Relaxed crystal structures

Sc2ZrN3 (P-3m1), relaxed in r2SCAN:
{"group": "P-3m1", "cell": {"a": 3.2, "c": 7.842}, "sites": [["Zr", "1a", 0, 0, 0], ["Sc", "2d", "1/3", "2/3", 0.3373], ["N", "2d", "1/3", "2/3", 0.8327], ["N", "1b", 0, 0, 0.5]]}

ScHf2N3 (Immm), relaxed in r2SCAN:
{"group": "Immm", "cell": {"a": 3.192, "b": 4.51, "c": 9.568}, "sites": [["Hf", "4i", 0, 0, 0.3353], ["Sc", "2a", 0, 0, 0], ["N", "2d", 0.5, 0, 0.5], ["N", "4j", 0.5, 0, 0.1679]]}
